Relaxed structures: amorphous SiO2/HfO2 with an oxide layer of 50% P and 50% Sc

Each slab has the added oxide between SiO2 below and HfO2 above. Learned potentials melted, quenched and relaxed it. DFT then relaxed only its middle, for up to 12 steps.

A slab (Hf24O112P4Sc4Si24), relaxed in r2SCAN:
168
Lattice="10.5 0 0 0 10.5 0 0 0 30" pbc="T T F"
O 1.498 8.148 5.444
O 9.318 9.075 5.545
O 4.139 8.991 5.573
O 6.758 9.815 5.813
O 3.448 6.298 5.863
Si 2.994 7.885 6.047
Si 0.307 8.926 6.235
O 0.81 10.486 6.338
Si 5.265 9.789 6.499
Si 8.231 9.89 6.472
O 5.073 0.924 6.674
O 8.931 0.849 6.863
O 4.364 3.748 6.904
O 0.397 2.699 7.116
Si 3.603 5.219 7.124
Si 0.012 1.104 7.226
Si 4.455 2.186 7.511
O 2.082 4.79 7.555
O 2.952 1.601 7.709
O 2.825 8.132 7.654
O 10.45 8.149 7.653
O 5.263 8.869 7.877
O 8.076 9.159 7.905
Si 1.056 3.74 8.224
O 4.382 6.175 8.232
O 8.307 6.559 8.324
Si 4.171 7.804 8.513
Si 9.045 8.014 8.482
O 0.596 0.721 8.724
O 5.297 2.321 8.91
Si 2.056 1.378 9.042
O 6.665 4.502 9.025
O 10.365 4.466 9.031
O 1.78 2.922 9.463
Si 7.531 5.788 9.549
Si 5.811 3.425 9.943
O 4.16 8.273 10.026
O 9.348 8.388 10.045
O 2.854 0.489 10.082
O 6.612 6.819 10.405
O 4.456 4.015 10.633
Si 10.068 4.681 10.632
O 8.596 5.312 10.652
O 9.269 0.537 10.879
Si 8.771 9.487 11.078
O 6.614 2.691 11.169
O 0.661 5.719 11.186
O 7.186 9.249 11.247
Si 3.86 8.17 11.595
Si 2.775 0.533 11.69
O 9.974 3.445 11.689
O 2.854 6.952 11.681
Si 6.743 7.733 11.752
O 1.229 0.588 12.142
O 3.501 1.9 12.149
Si 3.874 3.499 12.078
Si 1.869 5.819 12.243
O 3.361 9.606 12.153
Si 10.146 0.544 12.285
O 2.576 4.368 12.391
O 5.229 7.745 12.396
O 9.599 9.467 12.576
Si 6.45 2.76 12.81
O 7.766 7.36 12.908
O 5.141 3.68 13.09
Si 9.432 3.195 13.226
O 9.693 1.584 13.406
O 7.819 3.384 13.373
O 6.073 1.321 13.505
O 1.401 6.348 13.666
O 10.195 4.1 14.3
Sc 8.632 8.525 14.326
O 4.99 9.625 14.27
O 7.473 10.136 14.518
P 6.073 0.199 14.621
O 3.83 5.847 14.684
Si 2.404 6.566 14.943
Sc 5.148 7.227 14.96
O 3.003 8.128 14.975
O 10.453 7.974 15.143
O 7.319 7.628 15.559
O 2.858 1.212 15.857
O 5.553 0.643 15.974
Hf 3.662 9.775 15.978
Hf 0.005 4.649 16.19
O 1.547 5.996 16.173
O 6.068 5.748 16.261
P 0.079 8.579 16.528
O 8.682 5.791 16.587
P 7.328 6.505 16.625
O 1.748 3.333 16.743
O 4.955 8.419 16.692
O 1.468 9.288 16.728
O 9.289 9.398 16.691
O 9.311 3.165 16.785
P 2.934 2.352 16.865
O 4.34 2.956 16.98
O 0.088 7.63 17.791
O 7.162 7.226 18.039
O 2.653 1.784 18.308
O 3.539 9.899 18.351
Hf 8.685 3.515 18.543
O 0 4.831 18.494
O 6.909 4.694 18.591
O 3.399 7.374 18.648
Hf 5.174 8.555 18.679
Sc 8.742 8.894 18.703
O 6.872 9.754 18.688
Hf 5.262 3.513 18.787
Hf 1.775 8.65 18.815
O 7.215 2.181 18.94
O 3.421 4.448 18.889
O 0.045 9.851 18.896
Sc 1.512 3.398 19.117
O 10.09 2.365 19.364
O 4.99 1.935 19.995
Hf 6.77 0.638 20.105
Hf 3.375 0.748 20.065
Hf 3.42 5.986 20.114
Hf 7.042 6.034 20.101
O 5.372 7.158 20.139
O 8.769 7.269 20.061
Hf 10.389 6.009 20.15
O 1.487 7.201 20.193
Hf 0.108 0.731 20.252
O 1.796 1.923 20.56
O 5.271 4.679 20.59
O 8.698 4.678 20.573
O 1.87 9.844 20.561
O 5.08 9.918 20.552
O 8.65 10.307 20.558
O 1.613 4.735 20.657
O 3.429 0.598 22.259
O 6.949 0.6 22.264
O 10.445 0.606 22.264
O 3.446 5.851 22.262
O 6.928 5.854 22.264
O 10.446 5.855 22.259
O 3.439 3.322 22.445
O 6.934 3.328 22.451
O 10.44 3.332 22.462
O 3.443 8.574 22.453
O 6.946 8.578 22.461
O 10.445 8.578 22.451
Hf 1.692 4.445 22.743
Hf 5.184 4.447 22.747
Hf 8.687 4.443 22.744
Hf 1.693 9.696 22.745
Hf 5.192 9.689 22.743
Hf 8.696 9.697 22.75
Hf 3.437 1.858 23.84
Hf 6.937 1.861 23.842
Hf 10.441 1.859 23.848
Hf 3.442 7.107 23.846
Hf 6.941 7.107 23.848
Hf 10.444 7.111 23.842
O 1.688 0.567 24.22
O 5.187 0.567 24.206
O 8.694 0.569 24.222
O 1.694 5.818 24.214
O 5.187 5.815 24.225
O 8.69 5.818 24.21
O 1.694 3.01 24.271
O 5.184 3.008 24.271
O 8.683 3.008 24.27
O 1.692 8.26 24.272
O 5.191 8.257 24.273
O 8.697 8.258 24.274

A slab (Hf24O112P4Sc4Si24), relaxed in r2SCAN:
168
Lattice="10.5 0 0 0 10.5 0 0 0 30" pbc="T T F"
O 9.98 6.447 5.37
O 8.835 9.25 5.391
O 1.002 4.284 5.716
O 8.344 1.584 5.797
Si 9.176 7.733 6.008
O 3.7 4.014 6.133
O 8.813 4.104 6.111
O 4.013 0.08 6.171
O 2.123 1.965 6.237
Si 10.143 5.045 6.21
O 7.734 7.048 6.2
O 5.351 8.254 6.164
Si 8.335 0.041 6.319
O 6.27 3.27 6.382
Si 2.203 3.553 6.542
Si 7.845 2.907 6.633
O 1.362 9.98 6.595
O 6.756 10.362 6.659
Si 2.582 0.539 6.824
O 5.545 5.747 6.752
Si 5.262 9.753 6.788
Si 5.084 4.227 6.95
Si 6.294 7.138 6.881
O 10.095 8.07 7.305
O 9.394 0.018 7.575
Si 0.196 9.522 7.66
O 10.331 5.324 7.813
O 1.98 3.914 8.13
O 7.871 2.614 8.248
O 2.798 0.661 8.423
O 6.611 7.559 8.429
O 4.989 9.603 8.375
O 4.756 4.007 8.519
Si 0.583 4.335 8.859
O 10.26 2.956 9.032
O 0.914 9.46 9.109
O 6.795 0.476 9.396
Si 7.303 1.971 9.624
Si 2.228 10.217 9.622
Si 5.689 9.892 9.834
Si 6.731 7.133 9.94
Si 5.28 4.281 10.033
O 5.889 5.772 10.107
O 1.064 5.013 10.243
O 6.269 3.03 10.324
O 3.161 9.039 10.332
O 8.23 6.758 10.378
O 8.546 1.728 10.629
Si 9.73 2.793 10.603
O 6.203 8.523 10.619
O 4.929 0.194 11.046
O 2.287 0.63 10.985
O 9.032 4.218 10.985
O 4.198 4.415 11.268
Si 8.677 5.706 11.547
O 0.38 2.316 11.621
Si 3.491 10.152 11.554
Si 0.996 5.5 11.779
O 10.13 6.3 11.983
O 2.427 6.287 12.091
Si 3.869 5.478 12.455
O 7.504 5.632 12.632
O 1.062 4.367 12.908
O 4.731 6.756 12.922
O 3.372 9.632 13.04
Si 0.992 2.756 13.064
O 9.779 10.114 13.264
O 2.567 2.295 13.388
O 0.732 8.064 13.419
Sc 2.737 7.902 13.557
O 8.641 7.912 13.727
O 3.607 4.663 13.844
Sc 6.702 7.092 13.758
P 9.924 8.716 13.848
O 0.017 2.398 14.266
O 5.266 2.765 14.285
Si 3.678 3.094 14.263
Sc 9.367 0.768 14.874
O 5.661 8.581 14.954
O 7.561 0.09 15.311
Hf 6.698 3.737 15.272
O 6.898 5.72 15.257
O 10.149 9.021 15.416
O 8.304 2.764 15.493
O 2.556 7.938 15.548
O 3.304 2.9 15.866
Si 6.672 9.455 15.95
O 0.093 1.104 16.473
Sc 10.013 3.032 16.552
O 1.229 4.042 16.595
O 7.603 8.262 16.63
Hf 4.133 8.575 16.718
Hf 0.981 8.545 16.809
P 2.629 3.684 17.03
O 5.096 6.852 17.029
O 9.143 5.289 17.125
O 5.571 9.894 17.092
O 2.314 10.007 17.085
O 6.466 4.15 17.246
Hf 7.186 6.492 17.213
O 3.464 4.875 17.385
O 0.778 6.642 17.549
Hf 1.139 0.801 18.245
O 2.564 2.635 18.215
P 10.044 5.99 18.185
O 3.258 7.937 18.53
O 0.069 9.529 18.477
O 10.147 2.321 18.558
O 6.425 2.088 18.658
P 6.534 3.618 18.732
O 9.16 7.177 18.654
Hf 4.288 6.089 18.942
O 6.36 6.729 19.058
O 7.854 4.09 19.306
O 10.387 5.046 19.334
O 5.311 4.231 19.394
O 2.264 0.164 19.799
O 2.956 5.021 19.998
O 7.782 9.807 20.015
Hf 9.658 3.265 20.206
Hf 9.684 8.605 20.174
O 5.087 9.837 20.189
Hf 6.392 0.923 20.303
Hf 2.994 3.147 20.318
Hf 2.97 8.938 20.319
Hf 6.423 8.255 20.363
O 1.096 2.536 20.748
O 1.092 8.017 20.667
O 4.656 2.008 20.823
O 8.169 1.964 20.829
O 4.526 7.35 20.767
O 8.212 7.435 20.909
O 2.878 3.443 22.438
O 6.383 3.448 22.44
O 9.88 3.445 22.434
O 2.893 8.697 22.445
O 6.389 8.699 22.45
O 9.884 8.694 22.447
O 2.884 0.921 22.635
O 6.385 0.924 22.641
O 9.884 0.92 22.628
O 2.884 6.174 22.632
O 6.384 6.175 22.64
O 9.884 6.173 22.633
Hf 1.133 2.039 22.919
Hf 4.633 2.039 22.926
Hf 8.136 2.04 22.922
Hf 1.135 7.29 22.927
Hf 4.636 7.291 22.931
Hf 8.136 7.293 22.932
Hf 2.881 4.704 24.019
Hf 6.383 4.704 24.024
Hf 9.882 4.703 24.017
Hf 2.886 9.955 24.026
Hf 6.386 9.957 24.031
Hf 9.886 9.957 24.024
O 1.133 0.607 24.45
O 1.131 3.414 24.387
O 4.631 3.414 24.393
O 8.133 3.415 24.391
O 1.133 5.853 24.448
O 1.138 8.665 24.396
O 4.636 8.667 24.401
O 8.136 8.666 24.404
O 4.633 0.607 24.455
O 8.139 0.608 24.452
O 4.63 5.853 24.455
O 8.135 5.854 24.452

A slab (Hf24O112P4Sc4Si24), relaxed in r2SCAN:
168
Lattice="10.5 0 0 0 10.5 0 0 0 30" pbc="T T F"
O 6.786 10.088 5.476
O 1.712 0.873 5.604
O 9.535 0.22 5.681
O 4.285 0.281 5.669
O 4.627 8.132 5.735
O 7.779 2.079 6.035
O 3.583 2.873 6.027
O 4.343 5.45 5.982
O 2.183 6.984 6.05
Si 5.308 9.598 6.086
Si 8.001 0.454 6.213
Si 3.167 1.306 6.236
Si 0.483 0.132 6.415
Si 3.774 6.914 6.446
O 9.868 6.897 6.36
O 8.024 4.979 6.626
O 0.832 9.074 6.689
Si 4.42 4.039 6.81
Si 0.841 7.464 6.838
Si 7.532 3.424 6.959
O 5.934 3.531 7.017
Si 8.569 6.41 7.249
O 7.524 7.674 7.491
O 5.565 9.463 7.683
O 7.997 10.326 7.743
O 3.092 1.121 7.841
O 0.487 0.898 7.862
O 3.866 6.94 8.091
Si 7.041 9.083 8.245
O 8.294 2.97 8.31
O 3.903 4.361 8.324
O 1.005 6.893 8.362
Si 1.804 0.98 8.807
O 9.058 6.115 8.759
Si 3.947 5.738 9.197
Si 10.357 6.716 9.534
O 1.952 10.076 9.585
Si 8.598 2.317 9.744
O 6.909 8.916 9.819
O 2.111 2.194 9.859
O 5.359 5.904 9.991
O 9.976 2.086 10.327
O 10.181 8.179 10.256
O 2.841 5.525 10.376
O 7.254 1.914 10.48
O 4.239 9.091 10.486
O 4.736 1.921 10.558
O 0.1 5.675 10.745
Si 2.811 9.71 10.907
Si 3.191 2.028 11.037
Si 5.782 9.01 10.991
Si 6.034 1.481 11.459
Si 5.722 6.087 11.57
Si 0.3 8.601 11.717
O 1.933 8.608 11.681
O 2.939 0.594 11.783
O 6.083 10.383 11.775
Si 2.969 4.979 11.908
O 7.047 5.221 11.899
O 5.922 7.669 11.868
O 3.119 3.318 12.065
O 10.286 10.049 12.195
O 4.423 5.523 12.444
Si 0.137 5.842 12.372
O 10.427 7.41 12.742
O 1.652 5.351 12.755
O 5.925 2.217 12.888
O 9.416 5.071 13.087
O 8.437 1.091 13.365
Si 7.809 5.243 13.384
Si 9.86 0.449 13.466
O 0.5 1.595 13.892
Sc 4.407 2.726 14.118
O 7.196 6.53 14.13
O 7.269 4.057 14.348
O 2.872 1.523 14.602
Sc 7.351 2.131 14.637
O 9.916 9.904 14.762
P 1.479 1.817 15.098
O 4.337 4.26 15.298
O 4.16 7.032 15.283
O 1.672 8.91 15.308
Hf 5.739 5.913 15.424
O 5.598 2.026 15.628
O 1.373 3.138 15.782
P 0.502 9.697 15.841
O 1.619 6.108 16.133
O 1.031 0.681 16.157
O 8.758 2.145 16.174
O 6.372 7.635 16.476
Hf 2.843 7.663 16.484
O 9.645 4.512 16.61
Hf 4.729 3.166 17.104
O 6.033 4.932 17.129
O 10.41 9.09 17.067
P 9.27 3.139 17.177
Hf 1.033 4.878 17.392
O 3.74 9.177 17.374
O 3.676 1.517 17.786
P 6.777 7.96 17.871
O 0.045 2.704 17.984
O 7.568 9.283 17.992
O 2.988 3.941 18.221
O 8.292 3.343 18.36
O 0.081 6.68 18.353
O 7.811 6.912 18.402
O 2.763 6.871 18.591
Sc 1.952 2.13 18.838
Hf 9.418 8.334 18.786
O 5.633 3.195 18.924
O 5.611 7.987 18.87
Hf 3.878 10.302 18.903
Sc 7.008 4.909 18.979
O 1.873 0.141 19.105
O 9.503 10.431 19.151
O 5.702 0.267 19.492
O 0.672 4.672 19.594
Hf 7.544 0.079 19.937
Hf 1.265 6.607 19.972
Hf 9.623 3.397 20.123
Hf 4.199 3.776 20.124
Hf 4.308 7.07 20.075
O 5.506 5.451 20.156
O 0.4 8.426 20.207
Hf 0.469 0.007 20.468
O 0.572 1.975 20.466
O 3.231 2.069 20.485
O 8.384 4.959 20.509
O 3.312 8.758 20.543
O 8.261 1.835 20.627
O 2.986 5.47 20.642
O 8.146 8.789 20.57
O 4.424 0.048 22.22
O 9.673 0.046 22.218
O 9.675 3.547 22.218
O 4.424 3.551 22.221
O 9.673 7.046 22.218
O 4.424 7.05 22.22
O 1.896 0.049 22.416
O 7.144 0.047 22.414
O 1.895 3.547 22.417
O 7.146 3.547 22.415
O 1.896 7.049 22.415
O 7.145 7.047 22.413
Hf 3.008 1.798 22.704
Hf 8.258 1.797 22.7
Hf 3.008 5.3 22.704
Hf 8.259 5.297 22.7
Hf 3.01 8.799 22.703
Hf 8.258 8.798 22.701
Hf 0.422 0.046 23.805
Hf 5.672 0.046 23.805
Hf 0.421 3.547 23.804
Hf 5.673 3.547 23.805
Hf 0.421 7.046 23.804
Hf 5.672 7.046 23.804
O 1.566 1.796 24.228
O 4.375 1.8 24.178
O 6.817 1.797 24.227
O 9.624 1.8 24.176
O 1.565 5.297 24.226
O 4.375 5.304 24.18
O 6.817 5.296 24.226
O 9.624 5.299 24.177
O 1.566 8.797 24.228
O 4.375 8.8 24.179
O 6.818 8.796 24.224
O 9.624 8.798 24.176

A slab (Hf24O112P4Sc4Si24), relaxed in r2SCAN:
168
Lattice="10.5 0 0 0 10.5 0 0 0 29" pbc="T T F"
O 10.209 9.089 5.037
O 7.659 10.104 5.027
O 9.969 1.146 5.124
O 5.818 1.536 5.141
O 5.078 9.391 5.101
O 4.571 6.675 5.218
O 2.568 8.235 5.237
O 1.618 2.688 5.387
Si 6.171 0 5.603
O 4.926 4.071 5.588
O 2.42 5.132 5.628
Si 9.177 10.267 5.557
Si 4.148 8.184 5.691
O 7.561 3.459 5.776
Si 1.2 8.951 5.751
O 1.77 10.483 5.763
Si 0.911 1.338 5.893
Si 6.017 2.934 5.981
Si 4.015 5.354 6.006
Si 1.333 4.062 6.222
O 10.188 4.301 6.228
Si 8.727 3.839 6.866
O 0.701 8.116 7.055
O 6.209 0.022 7.233
O 9.097 10.41 7.197
O 4.386 8.223 7.314
O 0.667 1.459 7.493
O 5.759 2.565 7.552
O 4.184 5.686 7.615
O 1.819 3.884 7.743
O 8.077 5.046 7.727
O 8.884 2.545 7.839
Si 9.695 1.157 8.083
Si 5.887 1.155 8.342
Si 4.749 7.035 8.374
O 6.361 6.863 8.584
Si 0.97 7.788 8.59
O 1.183 6.189 8.782
O 4.387 0.769 8.905
Si 7.421 5.726 9.02
O 2.281 8.655 8.984
Si 1.319 4.602 9.103
O 9.98 0.827 9.634
O 6.815 1.29 9.652
O 10.452 3.873 9.654
O 10.366 8.316 9.654
O 6.524 4.705 9.905
O 4.107 7.148 9.865
O 8.613 6.236 10
Si 3.74 0.562 10.37
O 2.164 0.974 10.356
Si 3.03 8.249 10.371
O 2.044 4.316 10.585
Si 0.601 0.852 10.803
O 3.821 9.534 10.914
Si 6.4 1.514 11.22
Si 0.587 3.798 11.227
Si 0.27 8.41 11.241
O 4.771 1.335 11.388
O 1.812 7.818 11.376
Si 6.482 4.567 11.502
Si 9.056 6.037 11.555
O 0.366 2.218 11.718
O 0.318 9.994 11.673
O 6.73 3.001 11.772
O 10.147 4.903 11.945
O 7.389 0.453 11.977
O 9.696 7.47 12.027
O 5.121 5.116 12.153
O 7.703 5.396 12.246
O 1.414 3.775 13.455
P 7.563 0.773 13.55
O 8.561 1.941 13.635
Si 4.822 5.605 13.671
O 4.509 7.22 13.691
O 6.157 1.253 13.881
O 2.327 1.263 14.029
Sc 0.507 1.935 14.136
O 3.404 4.985 14.081
O 8.088 10.028 14.234
Sc 4.154 0.945 14.439
Sc 8.184 3.971 14.5
P 1.949 4.682 14.553
O 6.039 5.219 14.637
O 4.301 9.486 14.579
O 1.118 5.934 14.771
O 8.667 5.855 14.857
P 4.454 8.068 15.021
O 9.942 3.434 15.164
O 10.237 0.842 15.685
O 5.729 7.763 15.78
O 0.196 8.445 15.83
O 2.199 4.007 15.919
O 3.267 7.617 15.892
Hf 10.091 6.621 16.072
Hf 9.155 9.674 16.117
O 4.931 1.427 16.194
Hf 7.081 6.278 16.186
O 8.286 7.846 16.336
O 7.528 1.117 16.413
O 7.647 3.971 16.451
Sc 9.347 2.329 16.692
P 6.143 1.17 17.075
O 0.917 6.206 17.701
O 8.898 5.849 17.825
Hf 2.513 7.658 17.754
O 5.946 10.322 17.782
O 0.452 3 17.857
Hf 2.056 4.249 17.95
O 6.182 5.797 17.948
O 6.061 2.394 18.082
O 9.344 9.894 18.109
O 1.685 9.346 18.176
Hf 7.435 4.129 18.522
O 8.555 2.381 18.616
O 3.249 5.843 18.638
O 3.357 3.138 18.715
O 4.127 8.117 18.805
Hf 0.24 9.682 19.405
Hf 10.134 5.986 19.504
Hf 5.043 6.287 19.523
O 3.794 0.547 19.647
Hf 5.227 9.698 19.594
Hf 4.756 2.238 19.726
Hf 10.139 2.745 19.679
O 0.95 4.469 19.935
O 5.952 4.325 20.028
O 8.841 4.475 19.983
O 0.549 7.743 20.044
O 0.654 1.006 20.095
O 6.284 0.856 20.216
O 6.201 7.848 20.15
O 4.931 2.616 21.754
O 10.181 2.614 21.75
O 4.934 6.114 21.753
O 10.186 6.117 21.753
O 4.934 9.617 21.755
O 10.184 9.618 21.753
O 7.46 2.615 21.95
O 7.462 6.115 21.948
O 2.209 2.616 21.952
O 2.213 6.114 21.951
O 2.212 9.616 21.951
O 7.461 9.616 21.957
Hf 1.098 0.864 22.236
Hf 6.349 0.865 22.24
Hf 1.099 4.365 22.237
Hf 6.348 4.365 22.237
Hf 1.101 7.865 22.237
Hf 6.35 7.865 22.239
Hf 3.684 2.615 23.341
Hf 8.935 2.614 23.338
Hf 3.686 6.114 23.34
Hf 8.935 6.114 23.338
Hf 3.686 9.615 23.34
Hf 8.938 9.614 23.341
O 4.982 0.867 23.712
O 10.234 0.866 23.71
O 4.981 4.364 23.71
O 10.231 4.365 23.708
O 4.983 7.863 23.711
O 10.233 7.866 23.709
O 2.541 0.866 23.763
O 7.792 0.867 23.765
O 2.539 4.366 23.766
O 7.79 4.365 23.761
O 2.542 7.866 23.762
O 7.792 7.862 23.765

A slab (Hf24O112P4Sc4Si24), relaxed in r2SCAN:
168
Lattice="10.5 0 0 0 10.5 0 0 0 30" pbc="T T F"
O 7.376 3.233 5.226
O 6.539 0.26 5.634
Si 7.037 1.801 6.011
O 9.09 5.178 6.126
O 6.461 5.6 6.18
Si 7.638 4.477 6.267
O 8.537 1.467 6.539
O 4.227 7.091 6.64
O 10.352 9.984 6.596
O 6.605 8.215 6.699
O 0.634 2.072 6.819
O 5.668 2.308 6.751
O 10.481 7.232 6.854
Si 6.073 9.755 6.851
Si 5.798 6.813 7.009
O 4.453 9.65 6.988
Si 9.944 0.983 7.125
O 2.06 8.692 7.121
O 3.15 3.108 7.216
O 0.946 4.693 7.228
Si 10.15 5.696 7.252
Si 0.469 8.68 7.371
Si 3.575 8.362 7.458
Si 1.544 3.213 7.557
O 7.687 3.846 7.765
Si 4.573 2.698 7.877
O 6.627 10.364 8.266
O 5.784 6.479 8.616
O 9.738 0.863 8.726
O 9.519 5.755 8.745
O 4.537 1.378 8.833
O 5.279 3.87 8.791
O 3.736 7.984 9.047
O 0.088 8.867 8.953
O 1.504 2.949 9.145
Si 6.876 3.673 9.149
Si 5.978 0.838 9.398
O 6.967 2.133 9.63
Si 4.806 7.013 9.807
Si 10.196 10.238 9.772
O 7.417 4.824 10.138
Si 8.784 5.74 10.195
O 0.931 0.541 10.482
Si 1.692 1.984 10.518
O 5.677 8.002 10.697
O 5.995 0.14 10.796
O 8.507 7.238 10.763
O 9 9.838 10.755
O 4.229 5.942 10.9
O 3.171 1.458 11.106
O 9.723 4.897 11.197
Si 5.782 9.286 11.61
O 1.181 2.924 11.727
Si 8.624 8.571 11.722
O 4.366 9.684 12.312
Si 3.77 0.693 12.4
O 7.147 8.955 12.408
Si 3.907 5.845 12.515
O 3.025 4.492 12.793
Si 9.465 4.671 12.783
O 5.043 1.607 12.94
O 3.019 7.135 12.937
O 9.705 8.532 12.875
Si 1.595 3.787 13.026
O 9.133 3.075 13.124
O 8.341 5.667 13.284
O 0.462 4.856 13.419
O 2.681 0.623 13.591
O 5.137 5.663 13.597
O 6.82 2.809 14.133
O 8.317 0.664 14.323
Si 8.396 2.262 14.288
O 1.71 2.787 14.318
P 5.51 2.031 14.352
Sc 7.031 6.42 14.525
Si 2.758 7.72 14.456
Sc 10.147 9.257 14.614
P 1.859 1.293 14.749
O 1.301 8.324 14.687
O 0.518 0.623 14.751
O 4.456 2.968 14.909
O 7.753 8.242 14.933
O 3.973 8.703 14.921
O 5.719 0.872 15.308
O 3.019 6.46 15.502
Hf 4.353 4.975 15.612
Hf 7.315 9.921 15.689
O 8.905 2.789 15.782
O 7.761 5.002 15.792
O 2.617 1.247 16.049
O 5.614 6.412 16.138
P 8.65 4.109 16.588
Sc 4.409 7.969 16.639
O 9.043 9.91 16.667
O 2.899 4.151 16.843
O 9.949 4.773 17.041
O 5.413 3.82 17.111
O 6 9.28 17.133
Sc 3.939 2.349 17.189
O 2.64 8.407 17.569
O 8.014 3.715 17.968
O 4.657 0.85 18.627
O 0.357 1.227 18.614
O 4.364 6.037 18.647
O 1.244 6.528 18.551
Hf 9.54 10.245 18.587
O 7.708 0.892 18.743
Hf 6.096 4.728 18.732
Hf 2.524 4.869 18.709
P 1.726 8.007 18.71
O 7.674 6.044 18.779
O 0.468 8.854 18.808
Hf 6.233 9.953 19.003
O 3.621 3.209 19.111
Hf 9.609 4.844 19.131
O 0.909 3.877 19.359
O 8.112 8.905 19.404
O 6.147 3.128 19.996
O 2.58 8.157 19.994
O 5.712 8.283 19.992
Hf 4.328 1.845 20.334
Hf 0.606 2.041 20.326
O 9.23 3.234 20.268
Hf 7.633 7.213 20.384
Hf 7.739 1.946 20.465
Hf 4.171 6.993 20.478
O 9.486 0.658 20.728
O 2.454 1.22 20.747
O 2.807 5.503 20.706
O 5.989 5.822 20.742
O 9.353 6.068 20.694
O 6.026 0.584 20.795
O 0.734 3.947 22.363
O 4.228 3.948 22.362
O 7.731 3.952 22.358
O 0.728 9.198 22.36
O 4.237 9.199 22.358
O 7.727 9.2 22.361
O 7.731 1.228 22.545
O 0.73 1.223 22.56
O 4.233 1.223 22.554
O 0.733 6.473 22.556
O 4.231 6.475 22.552
O 7.73 6.476 22.553
Hf 2.48 0.111 22.843
Hf 5.983 0.108 22.843
Hf 9.478 0.11 22.844
Hf 2.482 5.358 22.848
Hf 5.98 5.36 22.843
Hf 9.48 5.362 22.843
Hf 0.731 2.696 23.948
Hf 4.233 2.693 23.945
Hf 7.731 2.694 23.939
Hf 0.731 7.944 23.944
Hf 4.232 7.944 23.943
Hf 7.73 7.945 23.944
O 2.48 3.986 24.322
O 5.979 3.985 24.313
O 9.479 3.988 24.315
O 2.481 9.237 24.312
O 5.98 9.237 24.319
O 9.476 9.238 24.316
O 2.482 1.545 24.371
O 5.985 1.543 24.368
O 9.476 1.546 24.371
O 2.483 6.797 24.371
O 5.979 6.794 24.37
O 9.481 6.796 24.369
